Relaxed structures from a DFT study of a neutral In atom on Si's site in clean Si(001)-2×1, with its top two layers of Ge

They can include metastable forms and reference structures, such as a clean host or a free molecule. Learned potentials proposed many of the starting structures, and made any amorphous part.

A slab (Ge32H32InSi191, net moment 1 μB), relaxed in r2SCAN+rVV10 with the first 64 atoms held:
256
Lattice="15.3748 0 0 0 15.3748 0 0 0 32.5" pbc="T T F"
H 1.133 1.922 6
H 2.711 1.922 6
H 4.977 1.922 6
H 6.554 1.922 6
H 8.82 1.922 6
H 10.398 1.922 6
H 12.664 1.922 6
H 14.242 1.922 6
H 1.133 5.766 6
H 2.711 5.766 6
H 4.977 5.766 6
H 6.554 5.766 6
H 8.82 5.766 6
H 10.398 5.766 6
H 12.664 5.766 6
H 14.242 5.766 6
H 1.133 9.609 6
H 2.711 9.609 6
H 4.977 9.609 6
H 6.554 9.609 6
H 8.82 9.609 6
H 10.398 9.609 6
H 12.664 9.609 6
H 14.242 9.609 6
H 1.133 13.453 6
H 2.711 13.453 6
H 4.977 13.453 6
H 6.554 13.453 6
H 8.82 13.453 6
H 10.398 13.453 6
H 12.664 13.453 6
H 14.242 13.453 6
Si 0 1.922 6.968
Si 3.844 1.922 6.968
Si 7.687 1.922 6.968
Si 11.531 1.922 6.968
Si 0 5.766 6.968
Si 3.844 5.766 6.968
Si 7.687 5.766 6.968
Si 11.531 5.766 6.968
Si 0 9.609 6.968
Si 3.844 9.609 6.968
Si 7.687 9.609 6.968
Si 11.531 9.609 6.968
Si 0 13.453 6.968
Si 3.844 13.453 6.968
Si 7.687 13.453 6.968
Si 11.531 13.453 6.968
Si 0 0 8.327
Si 3.844 0 8.327
Si 7.687 0 8.327
Si 11.531 0 8.327
Si 0 3.844 8.327
Si 3.844 3.844 8.327
Si 7.687 3.844 8.327
Si 11.531 3.844 8.327
Si 0 7.687 8.327
Si 3.844 7.687 8.327
Si 7.687 7.687 8.327
Si 11.531 7.687 8.327
Si 0 11.531 8.327
Si 3.844 11.531 8.327
Si 7.687 11.531 8.327
Si 11.531 11.531 8.327
Si 1.922 0 9.683
Si 5.766 0 9.686
Si 9.609 0 9.683
Si 13.453 0.002 9.685
Si 1.922 3.844 9.682
Si 5.765 3.844 9.686
Si 9.609 3.844 9.682
Si 13.453 3.844 9.687
Si 1.922 7.687 9.682
Si 5.766 7.687 9.686
Si 9.609 7.687 9.682
Si 13.453 7.687 9.687
Si 1.922 11.531 9.683
Si 5.765 11.531 9.686
Si 9.609 11.531 9.683
Si 13.453 11.529 9.685
Si 1.922 1.922 11.039
Si 5.766 1.922 11.046
Si 9.61 1.922 11.039
Si 13.453 1.923 11.048
Si 1.922 5.766 11.04
Si 5.766 5.766 11.047
Si 9.609 5.766 11.04
Si 13.453 5.766 11.047
Si 1.921 9.609 11.039
Si 5.765 9.609 11.046
Si 9.609 9.609 11.039
Si 13.453 9.608 11.048
Si 1.921 13.453 11.04
Si 5.766 13.453 11.045
Si 9.61 13.453 11.04
Si 13.453 13.453 11.04
Si 0.005 1.923 12.402
Si 3.84 1.923 12.401
Si 7.692 1.923 12.401
Si 11.526 1.923 12.403
Si 0.004 5.765 12.402
Si 3.839 5.766 12.402
Si 7.692 5.765 12.402
Si 11.527 5.766 12.402
Si 0.005 9.608 12.403
Si 3.839 9.608 12.401
Si 7.692 9.608 12.401
Si 11.526 9.608 12.402
Si 0 13.452 12.398
Si 3.84 13.454 12.401
Si 7.691 13.452 12.401
Si 11.531 13.454 12.398
Si 3.836 0.001 13.76
Si 7.692 0 13.758
Si 11.525 -0.001 13.759
Si 0.01 3.844 13.764
Si 3.839 3.844 13.761
Si 7.697 3.843 13.762
Si 11.525 3.846 13.763
Si 0.006 7.685 13.763
Si 3.835 7.688 13.762
Si 7.693 7.687 13.761
Si 11.521 7.687 13.764
Si 0.006 11.532 13.759
Si 3.839 11.531 13.758
Si 7.695 11.53 13.76
Si 11.53 11.534 13.756
Si 0.001 15.372 13.756
Si 5.765 0.003 15.105
Si 13.451 0.006 15.107
Si 1.926 3.844 15.137
Si 5.767 3.844 15.105
Si 9.611 3.845 15.137
Si 13.455 3.845 15.108
Si 1.92 7.686 15.137
Si 5.764 7.687 15.105
Si 9.605 7.687 15.137
Si 13.451 7.686 15.108
Si 1.923 11.535 15.129
Si 5.766 11.528 15.105
Si 9.616 11.537 15.126
Si 13.455 11.525 15.107
Si 1.915 15.368 15.126
Si 9.608 15.37 15.128
Si 13.453 13.453 16.449
Si 1.912 1.912 16.488
Si 5.765 1.924 16.463
Si 9.615 1.915 16.491
Si 13.451 1.928 16.467
Si 1.928 5.765 16.507
Si 5.766 5.765 16.459
Si 9.603 5.766 16.507
Si 13.453 5.766 16.462
Si 1.916 9.616 16.491
Si 5.765 9.607 16.462
Si 9.619 9.619 16.488
Si 13.455 9.603 16.467
Si 1.929 13.453 16.501
Si 5.766 13.453 16.455
Si 9.602 13.453 16.5
Si 3.849 1.907 17.823
Si 7.678 1.922 17.829
Si 11.547 1.925 17.846
Si 15.355 1.933 17.844
Si 3.874 5.765 17.847
Si 7.658 5.766 17.847
Si 11.55 5.766 17.84
Si 15.356 5.765 17.84
Si 3.853 9.61 17.829
Si 7.682 9.625 17.823
Si 11.551 9.599 17.843
Si 15.359 9.606 17.846
Si 15.354 13.449 17.826
Si 3.876 13.455 17.845
Si 7.656 13.451 17.845
Si 11.551 13.457 17.826
Si 3.894 0.002 19.214
Si 7.653 0.005 19.198
Si 3.852 3.82 19.18
Si 7.645 3.832 19.2
Si 11.536 3.851 19.206
Si 15.336 3.855 19.214
Si 3.886 7.699 19.2
Si 7.679 7.711 19.179
Si 11.57 7.677 19.214
Si 15.37 7.679 19.206
Si 3.878 11.527 19.198
Si 7.637 11.529 19.214
Si 11.557 11.535 19.178
Si 15.336 11.536 19.196
Si 11.57 15.37 19.196
Si 15.349 15.37 19.178
Si 9.609 0.004 20.479
Si 1.919 3.859 20.509
Si 9.586 3.872 20.517
Si 1.946 7.658 20.518
Si 9.612 7.673 20.508
Si 1.922 11.528 20.48
Si 9.608 11.538 20.475
Si 1.923 15.368 20.474
Si 5.735 3.741 20.567
Si 13.427 3.846 20.623
Si 13.479 7.685 20.623
Si 5.796 7.792 20.567
Si 13.435 11.541 20.61
Si 13.471 15.365 20.61
Si 5.786 0 20.658
Si 5.745 11.533 20.659
Si 1.911 1.915 21.799
Si 9.599 1.925 21.81
Si 1.933 9.606 21.809
Si 9.62 9.617 21.8
Si 1.924 13.45 21.813
Si 9.607 13.456 21.812
Si 1.914 5.752 21.907
Si 9.616 5.78 21.904
Si 13.442 1.909 21.978
Si 13.453 5.765 22.009
Si 13.465 9.622 21.978
Si 5.765 13.454 22.035
Si 13.453 13.453 22.003
Si 5.755 1.918 22.056
In 5.764 5.765 22.135
Si 5.775 9.614 22.057
Ge 11.474 1.811 23.318
Ge 0.031 2.018 23.324
Ge 11.502 9.511 23.325
Ge 0.059 9.718 23.317
Ge 11.479 13.61 23.349
Ge 3.738 1.853 23.362
Ge 7.759 2.063 23.385
Ge 0.007 5.591 23.376
Ge 11.522 5.938 23.374
Ge 3.772 9.471 23.385
Ge 7.792 9.681 23.363
Ge 0.052 13.294 23.351
Ge 7.748 13.29 23.364
Ge 3.784 13.619 23.365
Ge 7.861 5.594 23.597
Ge 3.67 5.943 23.6
Ge 2.842 11.551 24.193
Ge 10.558 11.551 24.197
Ge 0.972 15.353 24.198
Ge 8.69 15.358 24.192
Ge 2.7 3.861 24.304
Ge 10.629 3.865 24.256
Ge 0.901 7.663 24.256
Ge 8.833 7.674 24.305
Ge 11.048 0.032 25.039
Ge 0.484 11.496 25.038
Ge 3.325 0.038 25.062
Ge 0.331 3.774 25.071
Ge 11.202 7.754 25.071
Ge 8.206 11.496 25.062
Ge 8.338 3.747 25.201
Ge 3.19 7.789 25.202

A slab (Ge32H32InSi191, net moment 1 μB), relaxed in r2SCAN+rVV10 with the first 64 atoms held:
256
Lattice="15.3748 0 0 0 15.3748 0 0 0 32.5" pbc="T T F"
H 1.133 1.922 6
H 2.711 1.922 6
H 4.977 1.922 6
H 6.554 1.922 6
H 8.82 1.922 6
H 10.398 1.922 6
H 12.664 1.922 6
H 14.242 1.922 6
H 1.133 5.766 6
H 2.711 5.766 6
H 4.977 5.766 6
H 6.554 5.766 6
H 8.82 5.766 6
H 10.398 5.766 6
H 12.664 5.766 6
H 14.242 5.766 6
H 1.133 9.609 6
H 2.711 9.609 6
H 4.977 9.609 6
H 6.554 9.609 6
H 8.82 9.609 6
H 10.398 9.609 6
H 12.664 9.609 6
H 14.242 9.609 6
H 1.133 13.453 6
H 2.711 13.453 6
H 4.977 13.453 6
H 6.554 13.453 6
H 8.82 13.453 6
H 10.398 13.453 6
H 12.664 13.453 6
H 14.242 13.453 6
Si 0 1.922 6.968
Si 3.844 1.922 6.968
Si 7.687 1.922 6.968
Si 11.531 1.922 6.968
Si 0 5.766 6.968
Si 3.844 5.766 6.968
Si 7.687 5.766 6.968
Si 11.531 5.766 6.968
Si 0 9.609 6.968
Si 3.844 9.609 6.968
Si 7.687 9.609 6.968
Si 11.531 9.609 6.968
Si 0 13.453 6.968
Si 3.844 13.453 6.968
Si 7.687 13.453 6.968
Si 11.531 13.453 6.968
Si 0 0 8.327
Si 3.844 0 8.327
Si 7.687 0 8.327
Si 11.531 0 8.327
Si 0 3.844 8.327
Si 3.844 3.844 8.327
Si 7.687 3.844 8.327
Si 11.531 3.844 8.327
Si 0 7.687 8.327
Si 3.844 7.687 8.327
Si 7.687 7.687 8.327
Si 11.531 7.687 8.327
Si 0 11.531 8.327
Si 3.844 11.531 8.327
Si 7.687 11.531 8.327
Si 11.531 11.531 8.327
Si 1.922 0 9.683
Si 5.765 0.001 9.686
Si 9.609 0 9.683
Si 13.453 0.002 9.685
Si 1.922 3.844 9.682
Si 5.766 3.844 9.686
Si 9.609 3.844 9.682
Si 13.453 3.844 9.687
Si 1.922 7.687 9.682
Si 5.765 7.687 9.686
Si 9.609 7.687 9.682
Si 13.453 7.687 9.687
Si 1.922 11.531 9.683
Si 5.766 11.531 9.686
Si 9.609 11.531 9.683
Si 13.453 11.529 9.685
Si 1.921 1.922 11.039
Si 5.765 1.922 11.046
Si 9.609 1.922 11.039
Si 13.453 1.923 11.048
Si 1.922 5.765 11.04
Si 5.765 5.766 11.047
Si 9.609 5.766 11.04
Si 13.453 5.766 11.047
Si 1.922 9.609 11.039
Si 5.766 9.609 11.046
Si 9.61 9.609 11.039
Si 13.453 9.608 11.048
Si 1.921 13.453 11.04
Si 5.765 13.453 11.045
Si 9.61 13.453 11.04
Si 13.453 13.453 11.04
Si 0.005 1.923 12.403
Si 3.839 1.923 12.401
Si 7.692 1.922 12.401
Si 11.526 1.923 12.402
Si 0.004 5.766 12.403
Si 3.839 5.765 12.402
Si 7.692 5.766 12.402
Si 11.527 5.765 12.402
Si 0.005 9.608 12.402
Si 3.839 9.609 12.401
Si 7.692 9.608 12.401
Si 11.526 9.608 12.403
Si 0 13.453 12.398
Si 3.84 13.453 12.401
Si 7.691 13.453 12.401
Si 11.531 13.453 12.398
Si 3.839 0.001 13.758
Si 7.695 0 13.76
Si 0.006 3.845 13.763
Si 3.835 3.844 13.762
Si 7.692 3.843 13.761
Si 11.521 3.845 13.764
Si 0.01 7.686 13.764
Si 3.838 7.688 13.761
Si 7.696 7.687 13.762
Si 11.525 7.686 13.763
Si 0.001 11.533 13.756
Si 3.836 11.531 13.76
Si 7.692 11.53 13.758
Si 11.525 11.533 13.759
Si 0.006 15.373 13.759
Si 11.53 15.373 13.756
Si 5.766 0.003 15.105
Si 13.455 0.006 15.107
Si 1.92 3.845 15.137
Si 5.764 3.844 15.106
Si 9.605 3.844 15.137
Si 13.451 3.845 15.108
Si 1.926 7.687 15.137
Si 5.767 7.687 15.105
Si 9.611 7.686 15.137
Si 13.455 7.686 15.107
Si 1.915 11.538 15.126
Si 5.765 11.528 15.105
Si 9.608 11.535 15.128
Si 13.451 11.525 15.107
Si 1.923 15.371 15.128
Si 9.616 15.368 15.126
Si 13.453 13.453 16.45
Si 1.916 1.915 16.491
Si 5.766 1.924 16.462
Si 9.619 1.911 16.488
Si 13.455 1.928 16.467
Si 1.928 5.767 16.507
Si 5.765 5.766 16.459
Si 9.603 5.765 16.507
Si 13.453 5.766 16.462
Si 1.912 9.62 16.488
Si 5.765 9.607 16.462
Si 9.615 9.616 16.491
Si 13.45 9.603 16.467
Si 1.929 13.454 16.5
Si 5.765 13.453 16.456
Si 9.602 13.452 16.5
Si 3.854 1.922 17.83
Si 7.682 1.906 17.823
Si 11.551 1.93 17.843
Si 15.359 1.927 17.846
Si 3.873 5.767 17.847
Si 7.657 5.765 17.847
Si 11.55 5.762 17.84
Si 15.355 5.769 17.84
Si 3.849 9.626 17.823
Si 7.678 9.609 17.83
Si 11.546 9.604 17.846
Si 15.355 9.601 17.843
Si 11.551 13.447 17.826
Si 3.875 13.452 17.845
Si 7.656 13.454 17.845
Si 15.354 13.459 17.826
Si 3.879 0.005 19.198
Si 7.637 0 19.214
Si 3.886 3.833 19.2
Si 7.679 3.819 19.179
Si 11.57 3.852 19.214
Si 15.371 3.854 19.206
Si 3.853 7.713 19.179
Si 7.645 7.698 19.2
Si 11.535 7.676 19.206
Si 15.336 7.679 19.214
Si 3.894 11.531 19.214
Si 7.653 11.526 19.198
Si 11.569 11.533 19.196
Si 15.349 11.539 19.178
Si 11.556 15.367 19.178
Si 15.336 15.372 19.196
Si 1.922 0.007 20.48
Si 1.946 3.877 20.518
Si 9.612 3.855 20.508
Si 1.919 7.678 20.508
Si 9.585 7.654 20.518
Si 1.922 11.543 20.475
Si 9.609 11.525 20.48
Si 9.609 15.363 20.475
Si 5.797 3.74 20.567
Si 13.479 3.847 20.623
Si 13.427 7.684 20.623
Si 5.735 7.792 20.567
Si 13.471 11.542 20.61
Si 13.435 15.364 20.61
Si 5.745 -0.001 20.659
Si 5.786 11.533 20.659
Si 1.934 1.93 21.809
Si 9.62 1.91 21.798
Si 1.911 9.622 21.799
Si 9.597 9.601 21.808
Si 9.608 13.446 21.815
Si 1.923 13.461 21.814
Si 9.616 5.747 21.906
Si 1.916 5.785 21.905
Si 13.465 1.909 21.977
Si 13.453 5.765 22.009
Si 13.44 9.622 21.978
Si 5.766 13.453 22.036
Si 13.453 13.453 22.004
Si 5.777 1.918 22.056
In 5.767 5.765 22.133
Si 5.754 9.614 22.056
Ge 0.059 1.812 23.317
Ge 11.5 2.017 23.322
Ge 0.029 9.513 23.323
Ge 11.471 9.716 23.316
Ge 7.794 1.85 23.362
Ge 3.774 2.065 23.382
Ge 11.524 5.589 23.378
Ge 0.009 5.939 23.375
Ge 7.758 9.468 23.382
Ge 3.738 9.683 23.362
Ge 3.783 13.292 23.366
Ge 11.481 13.292 23.354
Ge 0.051 13.611 23.352
Ge 7.748 13.615 23.367
Ge 3.672 5.597 23.601
Ge 7.86 5.938 23.601
Ge 8.689 11.547 24.193
Ge 0.971 11.551 24.198
Ge 2.842 15.36 24.192
Ge 10.561 15.352 24.199
Ge 0.905 3.866 24.254
Ge 8.834 3.858 24.305
Ge 2.697 7.675 24.304
Ge 10.627 7.663 24.256
Ge 0.484 0.035 25.039
Ge 11.047 11.493 25.04
Ge 8.208 0.037 25.063
Ge 11.202 3.771 25.072
Ge 0.328 7.757 25.071
Ge 3.324 11.497 25.063
Ge 3.195 3.746 25.2
Ge 8.337 7.788 25.201

A slab (Ge32H32InSi191, net moment 1 μB), relaxed in r2SCAN+rVV10 with the first 64 atoms held:
256
Lattice="15.3748 0 0 0 15.3748 0 0 0 32.5" pbc="T T F"
H 1.133 1.922 6
H 2.711 1.922 6
H 4.977 1.922 6
H 6.554 1.922 6
H 8.82 1.922 6
H 10.398 1.922 6
H 12.664 1.922 6
H 14.242 1.922 6
H 1.133 5.766 6
H 2.711 5.766 6
H 4.977 5.766 6
H 6.554 5.766 6
H 8.82 5.766 6
H 10.398 5.766 6
H 12.664 5.766 6
H 14.242 5.766 6
H 1.133 9.609 6
H 2.711 9.609 6
H 4.977 9.609 6
H 6.554 9.609 6
H 8.82 9.609 6
H 10.398 9.609 6
H 12.664 9.609 6
H 14.242 9.609 6
H 1.133 13.453 6
H 2.711 13.453 6
H 4.977 13.453 6
H 6.554 13.453 6
H 8.82 13.453 6
H 10.398 13.453 6
H 12.664 13.453 6
H 14.242 13.453 6
Si 0 1.922 6.968
Si 3.844 1.922 6.968
Si 7.687 1.922 6.968
Si 11.531 1.922 6.968
Si 0 5.766 6.968
Si 3.844 5.766 6.968
Si 7.687 5.766 6.968
Si 11.531 5.766 6.968
Si 0 9.609 6.968
Si 3.844 9.609 6.968
Si 7.687 9.609 6.968
Si 11.531 9.609 6.968
Si 0 13.453 6.968
Si 3.844 13.453 6.968
Si 7.687 13.453 6.968
Si 11.531 13.453 6.968
Si 0 0 8.327
Si 3.844 0 8.327
Si 7.687 0 8.327
Si 11.531 0 8.327
Si 0 3.844 8.327
Si 3.844 3.844 8.327
Si 7.687 3.844 8.327
Si 11.531 3.844 8.327
Si 0 7.687 8.327
Si 3.844 7.687 8.327
Si 7.687 7.687 8.327
Si 11.531 7.687 8.327
Si 0 11.531 8.327
Si 3.844 11.531 8.327
Si 7.687 11.531 8.327
Si 11.531 11.531 8.327
Si 1.922 0 9.682
Si 5.766 0 9.687
Si 9.609 0 9.682
Si 13.453 0 9.687
Si 1.922 3.845 9.681
Si 5.765 3.845 9.687
Si 9.609 3.844 9.682
Si 13.453 3.844 9.687
Si 1.922 7.686 9.681
Si 5.766 7.687 9.686
Si 9.609 7.687 9.682
Si 13.453 7.687 9.687
Si 1.921 11.53 9.681
Si 5.765 11.531 9.687
Si 9.609 11.531 9.682
Si 13.453 11.531 9.687
Si 1.922 1.924 11.037
Si 5.765 1.923 11.047
Si 9.609 1.923 11.038
Si 13.453 1.923 11.047
Si 1.922 5.766 11.039
Si 5.766 5.766 11.048
Si 9.609 5.766 11.039
Si 13.453 5.766 11.048
Si 1.922 9.607 11.036
Si 5.766 9.609 11.047
Si 9.609 9.608 11.038
Si 13.453 9.609 11.047
Si 1.921 13.451 11.036
Si 5.765 13.453 11.048
Si 9.609 13.453 11.037
Si 13.453 13.453 11.049
Si 0.007 1.925 12.4
Si 3.838 1.924 12.4
Si 7.692 1.923 12.401
Si 11.526 1.924 12.402
Si 0.006 5.766 12.403
Si 3.838 5.768 12.403
Si 7.693 5.765 12.402
Si 11.525 5.767 12.403
Si 0.006 9.607 12.4
Si 3.838 9.607 12.399
Si 7.693 9.607 12.401
Si 11.526 9.608 12.401
Si 0.007 13.453 12.403
Si 3.836 13.451 12.401
Si 7.693 13.451 12.402
Si 11.525 13.453 12.401
Si 0.009 0.004 13.757
Si 3.827 0 13.756
Si 7.693 0 13.758
Si 11.52 0.001 13.759
Si 0.01 3.845 13.764
Si 3.837 3.846 13.761
Si 7.698 3.844 13.762
Si 11.524 3.846 13.762
Si 0.006 7.687 13.763
Si 3.834 7.689 13.764
Si 7.694 7.687 13.762
Si 11.52 7.688 13.763
Si 0.014 11.528 13.758
Si 3.838 11.526 13.758
Si 7.699 11.528 13.761
Si 11.525 11.53 13.759
Si 1.917 0.008 15.141
Si 9.605 0.002 15.136
Si 13.453 0.006 15.095
Si 1.925 3.848 15.139
Si 5.768 3.843 15.103
Si 9.612 3.845 15.139
Si 13.454 3.847 15.106
Si 1.919 7.69 15.14
Si 5.764 7.686 15.106
Si 9.606 7.687 15.14
Si 13.45 7.688 15.105
Si 1.928 11.529 15.137
Si 5.768 11.521 15.1
Si 9.614 11.527 15.138
Si 13.458 11.53 15.096
Si 5.756 15.367 15.091
Si 5.755 1.911 16.441
Si 5.759 13.445 16.442
Si 13.466 13.457 16.438
Si 1.917 1.932 16.512
Si 9.606 1.923 16.505
Si 13.446 1.923 16.454
Si 1.921 5.769 16.507
Si 5.767 5.765 16.458
Si 9.609 5.766 16.508
Si 13.449 5.769 16.461
Si 1.927 9.61 16.509
Si 5.776 9.605 16.464
Si 9.612 9.606 16.51
Si 13.453 9.612 16.454
Si 1.925 13.455 16.498
Si 9.611 13.452 16.497
Si 3.872 1.921 17.841
Si 7.646 1.908 17.822
Si 11.553 1.929 17.844
Si 15.337 1.941 17.843
Si 3.869 5.766 17.841
Si 7.661 5.759 17.844
Si 11.553 5.77 17.848
Si 15.348 5.776 17.841
Si 3.878 9.603 17.844
Si 11.56 9.608 17.844
Si 15.348 9.625 17.837
Si 7.654 13.435 17.819
Si 3.869 13.451 17.834
Si 11.572 13.462 17.812
Si 15.356 13.459 17.832
Si 7.672 9.599 17.856
Si 15.353 0.01 19.184
Si 3.867 3.846 19.201
Si 7.613 3.823 19.181
Si 11.531 3.851 19.209
Si 15.299 3.864 19.212
Si 3.906 7.681 19.21
Si 7.684 7.669 19.221
Si 11.584 7.687 19.216
Si 15.349 7.704 19.192
Si 3.876 11.53 19.193
Si 7.65 11.532 19.205
Si 15.33 11.545 19.203
Si 11.576 11.551 19.175
Si 3.892 15.371 19.198
Si 7.652 15.352 19.17
Si 11.586 15.369 19.187
Si 9.612 15.313 20.443
Si 1.932 0.006 20.477
Si 1.899 3.839 20.469
Si 9.55 3.771 20.452
Si 1.934 7.702 20.471
Si 9.642 7.728 20.505
Si 1.918 11.532 20.48
Si 9.63 11.566 20.462
Si 13.479 0.014 20.618
Si 5.749 3.845 20.645
Si 13.48 7.715 20.643
Si 5.753 11.528 20.633
Si 13.436 11.556 20.632
Si 5.787 15.361 20.624
Si 13.404 3.878 20.659
Si 5.8 7.685 20.65
Si 9.62 1.848 21.725
Si 1.917 1.925 21.819
Si 1.903 5.769 21.775
Si 1.93 9.614 21.823
Si 9.622 9.662 21.763
Si 9.621 13.448 21.835
Si 1.926 13.457 21.805
Si 5.744 1.911 21.998
Si 13.457 1.934 21.996
Si 5.727 5.765 22.046
Si 5.776 9.609 22.016
Si 13.454 9.641 22.017
Si 5.768 13.447 22.017
Si 13.459 13.481 22.013
In 9.537 5.687 22.136
Si 13.478 5.814 22.052
Ge 11.44 1.858 23.258
Ge 7.763 1.952 23.262
Ge 0.09 5.652 23.339
Ge 3.729 5.897 23.32
Ge 11.455 9.571 23.325
Ge 7.792 9.709 23.283
Ge 0.064 13.337 23.347
Ge 3.786 13.579 23.35
Ge 3.785 1.778 23.368
Ge 0.043 2.073 23.362
Ge 3.803 9.466 23.366
Ge 0.056 9.765 23.366
Ge 7.742 13.277 23.37
Ge 11.498 13.684 23.38
Ge 11.756 6.107 23.692
Ge 7.339 5.767 23.826
Ge 0.973 0.02 24.194
Ge 2.85 3.835 24.188
Ge 10.852 4.005 24.22
Ge 0.987 7.711 24.198
Ge 2.874 11.521 24.195
Ge 10.549 11.629 24.186
Ge 8.696 15.323 24.21
Ge 8.644 7.669 24.262
Ge 8.428 3.805 24.713
Ge 11.06 0.13 25.043
Ge 0.491 3.866 25.042
Ge 3.35 7.669 25.041
Ge 8.19 11.47 25.038
Ge 0.51 11.555 25.046
Ge 3.337 15.362 25.047
Ge 11.015 7.93 25.187
